Relaxed structures: P-1 HfZrO4(001) [baddeleyite (001)] on I23 Bi12GeO20(100)

4 cells of HfZrO4(001) on 1 of Bi12GeO20(100), with [100] along [001]; the film is strained by −1.2% and −2.6% in the plane and +1.6% along its normal. The learned potential PET-MAD placed the film on the substrate, for up to three pairs of terminations. DFT then relaxed up to 6 Å on each side of the interface, with the rest of the substrate held and the rest of the film rigid, and the same atoms of each slab alone.

The strained slab of P-1 HfZrO4(001) [baddeleyite (001)] alone (32 Hf, 128 O and 32 Zr atoms), relaxed in r2SCAN+rVV10:
192
Lattice="10.1127 0 0 0 10.1127 0 0 0 34.56" pbc="T T F"
O 4.229 1.379 6.887
O 9.287 1.383 6.887
O 4.231 6.439 6.887
O 9.285 6.435 6.887
O 1.91 3.845 7.181
O 6.961 3.844 7.181
O 1.905 8.9 7.181
O 6.966 8.901 7.181
Hf 0.398 2.63 7.82
Hf 5.45 2.627 7.82
Hf 0.394 7.684 7.82
Hf 5.455 7.686 7.82
Zr 3.095 0.148 8.042
Zr 8.155 0.152 8.042
Zr 3.098 5.208 8.042
Zr 8.152 5.204 8.042
O 1.617 1.367 8.623
O 6.672 1.367 8.622
O 1.616 6.424 8.623
O 6.673 6.424 8.623
O 4.668 4.113 8.98
O 9.725 4.113 8.98
O 4.668 9.169 8.98
O 9.725 9.17 8.98
O 4.27 1.637 9.5
O 9.326 1.637 9.5
O 4.27 6.693 9.5
O 9.326 6.694 9.5
O 2.332 4.387 9.996
O 7.389 4.386 9.996
O 2.332 9.443 9.997
O 7.388 9.443 9.997
Zr 0.68 0.481 10.424
Zr 5.736 0.481 10.424
Zr 0.68 5.537 10.424
Zr 5.736 5.537 10.424
Hf 3.498 2.997 10.836
Hf 8.554 2.997 10.837
Hf 3.498 8.053 10.837
Hf 8.554 8.054 10.836
O 1.876 1.871 11.236
O 6.932 1.871 11.236
O 1.876 6.927 11.236
O 6.932 6.927 11.236
O 0.021 4.066 11.786
O 5.077 4.066 11.786
O 0.021 9.122 11.786
O 5.077 9.122 11.786
O 4.583 1.495 12.107
O 9.639 1.495 12.107
O 4.583 6.551 12.107
O 9.639 6.552 12.107
O 2.774 3.645 12.781
O 7.831 3.645 12.781
O 2.774 8.701 12.781
O 7.831 8.701 12.781
Hf 1.048 2.61 13.078
Hf 6.104 2.61 13.078
Hf 1.048 7.667 13.078
Hf 6.104 7.667 13.078
Zr 3.927 0.073 13.517
Zr 8.983 0.073 13.517
Zr 3.927 5.129 13.517
Zr 8.983 5.129 13.517
O 2.203 1.13 13.808
O 7.259 1.13 13.808
O 2.203 6.187 13.808
O 7.259 6.187 13.808
O 0.455 4.032 14.512
O 5.512 4.032 14.512
O 0.455 9.088 14.512
O 5.512 9.088 14.512
O 4.963 1.595 14.745
O 10.02 1.595 14.745
O 4.963 6.652 14.745
O 10.02 6.652 14.745
O 3.219 4.502 15.448
O 8.275 4.502 15.448
O 3.219 9.558 15.448
O 8.275 9.558 15.448
Zr 1.492 0.5 15.738
Zr 6.548 0.5 15.738
Zr 1.492 5.557 15.738
Zr 6.548 5.557 15.738
Hf 4.373 3.021 16.176
Hf 9.43 3.021 16.176
Hf 4.373 8.077 16.176
Hf 9.43 8.077 16.176
O 2.647 1.986 16.471
O 7.703 1.986 16.471
O 2.647 7.043 16.471
O 7.703 7.043 16.471
O 0.87 4.115 17.169
O 5.926 4.115 17.169
O 0.87 9.171 17.169
O 5.926 9.171 17.169
O 0.348 1.526 17.396
O 5.405 1.526 17.396
O 0.348 6.583 17.396
O 5.405 6.583 17.396
O 3.626 3.656 18.089
O 8.683 3.656 18.089
O 3.626 8.712 18.089
O 8.683 8.712 18.089
Hf 1.9 2.621 18.386
Hf 6.956 2.621 18.386
Hf 1.9 7.678 18.386
Hf 6.956 7.678 18.386
Zr 4.779 0.084 18.826
Zr 9.835 0.084 18.826
Zr 4.779 5.14 18.826
Zr 9.835 5.14 18.826
O 3.055 1.141 19.116
O 8.111 1.141 19.116
O 3.055 6.197 19.116
O 8.111 6.197 19.116
O 1.307 4.043 19.821
O 6.364 4.043 19.821
O 1.307 9.099 19.821
O 6.364 9.099 19.821
O 0.759 1.606 20.053
O 5.815 1.606 20.053
O 0.759 6.663 20.053
O 5.815 6.663 20.053
O 4.071 4.513 20.757
O 9.127 4.513 20.757
O 4.071 9.569 20.757
O 9.127 9.569 20.757
Zr 2.344 0.511 21.047
Zr 7.4 0.511 21.047
Zr 2.344 5.568 21.047
Zr 7.4 5.568 21.047
Hf 0.169 3.032 21.484
Hf 5.226 3.032 21.484
Hf 0.169 8.088 21.484
Hf 5.226 8.088 21.484
O 3.499 1.997 21.78
O 8.555 1.997 21.78
O 3.499 7.053 21.78
O 8.555 7.053 21.78
O 1.687 4.146 22.452
O 6.743 4.146 22.452
O 1.687 9.202 22.452
O 6.743 9.202 22.452
O 1.202 1.577 22.779
O 6.258 1.577 22.779
O 1.202 6.633 22.779
O 6.258 6.633 22.779
O 4.391 3.781 23.317
O 9.447 3.781 23.317
O 4.391 8.837 23.317
O 9.447 8.837 23.317
Hf 2.77 2.646 23.732
Hf 7.827 2.646 23.732
Hf 2.77 7.703 23.732
Hf 7.827 7.703 23.732
Zr 0.531 0.105 24.134
Zr 5.587 0.105 24.134
Zr 0.531 5.162 24.134
Zr 5.587 5.162 24.134
O 3.956 1.276 24.582
O 9.013 1.276 24.582
O 3.956 6.333 24.582
O 9.013 6.333 24.582
O 2.006 4.025 25.053
O 7.063 4.025 25.053
O 2.006 9.081 25.053
O 7.063 9.081 25.053
O 1.621 1.546 25.58
O 6.677 1.546 25.58
O 1.621 6.603 25.58
O 6.677 6.603 25.58
O 4.654 4.279 25.935
O 9.71 4.279 25.935
O 4.654 9.336 25.935
O 9.71 9.336 25.935
Zr 3.179 0.445 26.523
Zr 8.236 0.445 26.523
Zr 3.179 5.501 26.523
Zr 8.236 5.501 26.523
Hf 0.814 3.01 26.744
Hf 5.871 3.01 26.744
Hf 0.814 8.067 26.744
Hf 5.871 8.067 26.744
O 4.382 1.791 27.404
O 9.438 1.791 27.404
O 4.382 6.847 27.404
O 9.438 6.847 27.404
O 2.045 4.262 27.673
O 7.101 4.262 27.673
O 2.045 9.319 27.673
O 7.101 9.319 27.673

The interface (48 Bi, 4 Ge, 32 Hf, 208 O and 32 Zr atoms), relaxed in r2SCAN+rVV10:
324
Lattice="10.1127 0 0 0 10.1127 0 0 0 56" pbc="T T F"
O 8.972 1.001 7.225
O 1.145 9.11 7.229
Ge 0.001 0 8.064
O 6.221 2.245 8.12
Bi 8.149 2.859 8.062
Bi 1.971 7.251 8.057
O 3.896 7.87 8.127
Bi 1.538 3.21 8.444
Bi 8.581 6.895 8.444
O 3.36 2.311 8.63
O 6.755 7.786 8.629
O 0.919 1.095 9.135
O 9.195 9.016 9.134
O 7.653 5.002 9.292
O 2.462 5.104 9.29
Bi 4.951 3.212 9.705
Bi 5.166 6.891 9.708
Bi 6.803 0.087 9.755
Bi 3.314 10.018 9.756
O 8.195 2.045 10.039
O 1.918 8.063 10.036
O 0.509 3.506 10.377
O 9.601 6.607 10.379
O 5.13 1.319 10.624
O 4.985 8.787 10.626
Bi 9.955 1.7 11.305
O 3.253 3.267 11.33
O 6.859 6.84 11.332
Bi 0.159 8.413 11.305
Bi 2.003 4.959 11.351
Bi 8.112 5.151 11.353
O 2.491 0.169 11.706
O 7.625 9.943 11.705
O 6.146 4.064 12.116
O 3.967 6.046 12.112
Bi 3.286 1.825 12.954
O 8.764 2.557 12.984
O 1.349 7.556 12.984
Bi 6.827 8.288 12.954
Ge 5.056 5.056 13.107
O 1.349 2.557 13.229
O 8.764 7.556 13.229
Bi 6.827 1.825 13.259
Bi 3.286 8.288 13.259
O 4.033 4.033 14.13
O 6.079 6.079 14.13
O 7.613 0.123 14.455
O 2.5 9.99 14.455
Bi 0.152 1.771 14.932
Bi 8.288 4.904 14.877
Bi 1.825 5.208 14.877
Bi 9.961 8.342 14.932
O 7.036 3.077 15.086
O 3.077 7.036 15.086
O 4.934 1.349 15.606
O 5.179 8.764 15.606
O 9.99 3.708 15.663
O 0.123 6.405 15.663
O 1.98 1.98 16.183
O 8.133 8.133 16.183
Bi 5.208 3.286 16.338
Bi 4.904 6.827 16.338
Bi 3.231 0.152 16.392
Bi 6.881 9.961 16.392
O 2.557 4.934 16.814
O 7.556 5.179 16.814
O 9.09 1.023 17.14
O 1.023 9.09 17.14
O 6.405 2.5 18.04
Bi 1.771 3.231 18.011
Bi 8.342 6.881 18.011
O 3.708 7.613 18.041
Ge 0 0 18.163
O 3.708 2.5 18.286
Bi 8.342 3.231 18.315
Bi 1.771 6.881 18.315
O 6.405 7.613 18.286
O 1.023 1.023 19.186
O 9.09 9.09 19.186
O 7.556 4.934 19.512
O 2.557 5.179 19.512
Bi 6.881 0.152 19.934
Bi 3.231 9.961 19.934
Bi 4.904 3.286 19.988
Bi 5.208 6.827 19.988
O 8.133 1.98 20.143
O 1.98 8.133 20.143
O 5.179 1.349 20.72
O 0.123 3.708 20.663
O 9.99 6.405 20.663
O 4.934 8.764 20.72
O 3.077 3.077 21.24
O 7.036 7.036 21.24
Bi 9.961 1.771 21.394
Bi 1.825 4.904 21.449
Bi 8.288 5.208 21.449
Bi 0.152 8.342 21.394
O 2.424 0.136 21.811
O 7.646 9.97 21.851
O 3.986 6.135 22.128
O 6.043 4.094 22.261
Bi 3.265 1.776 23.029
Bi 6.747 8.363 23.038
O 8.812 2.568 23.057
O 1.201 7.579 23.142
Ge 4.955 5.127 23.187
Bi 6.899 1.895 23.383
O 1.342 2.53 23.359
Bi 3.1 8.317 23.366
O 8.552 7.538 23.745
O 3.921 4.091 24.195
O 5.865 6.175 24.284
O 2.192 10.1 24.434
O 7.698 0.113 24.538
Bi 0.066 2.059 24.993
O 10.086 4.126 25.192
O 3.117 7.135 25.235
O 7.195 2.919 25.286
Bi 9.625 8.448 25.318
O 4.495 1.512 25.438
O 5.167 9.019 25.468
Bi 8.333 5.07 26.006
Bi 1.77 5.241 26.028
Bi 5.083 3.437 26.073
O 0.052 6.55 26.062
Bi 4.983 7.093 26.185
Bi 6.717 0.212 26.436
Bi 3.029 0.259 26.356
O 1.751 2.058 26.596
O 7.923 8.582 26.847
O 3.554 4.283 27.546
O 8.741 3.873 27.704
O 8.544 1.189 27.927
O 1.054 4.476 28.045
O 8.409 6.373 28.016
O 3.436 6.87 27.952
O 3.871 1.593 28.125
O 0.855 9.083 28.126
O 5.689 8.985 28.316
O 5.978 3.907 28.372
Hf 2.3 2.898 28.51
Hf 7.362 7.846 28.849
Hf 7.557 2.778 28.912
Hf 2.189 7.88 29.047
Zr 9.794 0.271 29.174
Zr 4.533 5.211 29.189
Zr 9.596 5.251 29.186
Zr 4.696 0.29 29.423
O 1.206 1.543 29.589
O 6.076 6.524 29.597
O 6.299 1.397 29.704
O 0.968 6.575 29.745
O 8.177 9.258 30.107
O 3.016 4.095 30.175
O 3.093 9.251 30.226
O 8.095 4.175 30.304
O 8.685 1.73 30.566
O 3.447 6.741 30.594
O 8.501 6.79 30.566
O 3.632 1.615 30.745
O 0.364 4.446 31.027
O 0.437 9.499 31.031
O 5.352 4.529 31.076
O 5.48 9.536 31.206
Zr 7.123 0.635 31.525
Zr 2.007 0.665 31.526
Zr 1.964 5.626 31.513
Zr 7.002 5.681 31.499
Hf 9.282 8.165 31.917
Hf 4.209 3.124 31.95
Hf 9.256 3.155 31.963
Hf 4.19 8.165 31.961
O 0.791 2.018 32.324
O 5.907 2.047 32.306
O 0.779 7.029 32.347
O 5.826 7.057 32.336
O 2.634 4.219 32.921
O 7.684 4.24 32.933
O 2.637 9.284 32.912
O 7.73 9.265 32.894
O 8.217 1.646 33.198
O 3.133 1.657 33.239
O 3.139 6.702 33.206
O 8.195 6.706 33.19
O 4.942 3.785 33.882
O 9.999 3.785 33.882
O 4.942 8.842 33.882
O 9.999 8.842 33.882
Hf 1.612 2.751 34.178
Hf 6.669 2.751 34.178
Hf 1.612 7.807 34.178
Hf 6.669 7.807 34.178
Zr 3.79 0.213 34.618
Zr 8.846 0.213 34.618
Zr 3.79 5.27 34.618
Zr 8.846 5.27 34.618
O 0.458 1.271 34.909
O 5.514 1.271 34.909
O 0.458 6.327 34.909
O 5.514 6.327 34.909
O 2.205 4.172 35.613
O 7.261 4.172 35.613
O 2.205 9.229 35.613
O 7.261 9.229 35.613
O 2.753 1.736 35.846
O 7.81 1.736 35.846
O 2.753 6.792 35.846
O 7.81 6.792 35.846
O 4.498 4.642 36.549
O 9.554 4.642 36.549
O 4.498 9.699 36.549
O 9.554 9.699 36.549
Zr 1.169 0.641 36.839
Zr 6.225 0.641 36.839
Zr 1.169 5.697 36.839
Zr 6.225 5.697 36.839
Hf 3.343 3.161 37.277
Hf 8.4 3.161 37.277
Hf 3.343 8.217 37.277
Hf 8.4 8.217 37.277
O 0.014 2.127 37.572
O 5.07 2.127 37.572
O 0.014 7.183 37.572
O 5.07 7.183 37.572
O 1.79 4.255 38.269
O 6.847 4.255 38.269
O 1.79 9.312 38.269
O 6.847 9.312 38.269
O 2.312 1.667 38.497
O 7.368 1.667 38.497
O 2.312 6.723 38.497
O 7.368 6.723 38.497
O 4.09 3.796 39.19
O 9.146 3.796 39.19
O 4.09 8.853 39.19
O 9.146 8.853 39.19
Hf 0.76 2.762 39.487
Hf 5.817 2.762 39.487
Hf 0.76 7.818 39.487
Hf 5.817 7.818 39.487
Zr 2.938 0.224 39.926
Zr 7.994 0.224 39.926
Zr 2.938 5.281 39.926
Zr 7.994 5.281 39.926
O 4.662 1.282 40.217
O 9.718 1.282 40.217
O 4.662 6.338 40.217
O 9.718 6.338 40.217
O 1.353 4.183 40.921
O 6.409 4.183 40.921
O 1.353 9.239 40.921
O 6.409 9.239 40.921
O 1.901 1.747 41.154
O 6.958 1.747 41.154
O 1.901 6.803 41.154
O 6.958 6.803 41.154
O 3.646 4.653 41.858
O 8.702 4.653 41.858
O 3.646 9.71 41.858
O 8.702 9.71 41.858
Zr 0.317 0.652 42.147
Zr 5.373 0.652 42.147
Zr 0.317 5.708 42.147
Zr 5.373 5.708 42.147
Hf 2.491 3.172 42.585
Hf 7.548 3.172 42.585
Hf 2.491 8.228 42.585
Hf 7.548 8.228 42.585
O 4.218 2.138 42.88
O 9.274 2.138 42.88
O 4.218 7.194 42.88
O 9.274 7.194 42.88
O 0.973 4.287 43.552
O 6.03 4.287 43.552
O 0.973 9.343 43.552
O 6.03 9.343 43.552
O 1.459 1.717 43.88
O 6.515 1.717 43.88
O 1.459 6.774 43.88
O 6.515 6.774 43.88
O 3.326 3.921 44.418
O 8.382 3.921 44.418
O 3.326 8.978 44.418
O 8.382 8.978 44.418
Hf 4.946 2.787 44.833
Hf 10.002 2.787 44.833
Hf 4.946 7.843 44.833
Hf 10.002 7.843 44.833
Zr 2.13 0.246 45.235
Zr 7.186 0.246 45.235
Zr 2.13 5.302 45.235
Zr 7.186 5.302 45.235
O 3.761 1.417 45.683
O 8.817 1.417 45.683
O 3.761 6.473 45.683
O 8.817 6.473 45.683
O 0.654 4.165 46.154
O 5.71 4.165 46.154
O 0.654 9.222 46.154
O 5.71 9.222 46.154
O 1.04 1.687 46.681
O 6.096 1.687 46.681
O 1.04 6.743 46.681
O 6.096 6.743 46.681
O 3.063 4.42 47.036
O 8.119 4.42 47.036
O 3.063 9.476 47.036
O 8.119 9.476 47.036
Zr 4.537 0.585 47.624
Zr 9.594 0.585 47.624
Zr 4.537 5.642 47.624
Zr 9.594 5.642 47.624
Hf 1.846 3.151 47.845
Hf 6.902 3.151 47.845
Hf 1.846 8.207 47.845
Hf 6.902 8.207 47.845
O 3.335 1.931 48.505
O 8.391 1.931 48.505
O 3.335 6.987 48.505
O 8.391 6.987 48.505
O 0.616 4.403 48.774
O 5.672 4.403 48.774
O 0.616 9.459 48.774
O 5.672 9.459 48.774
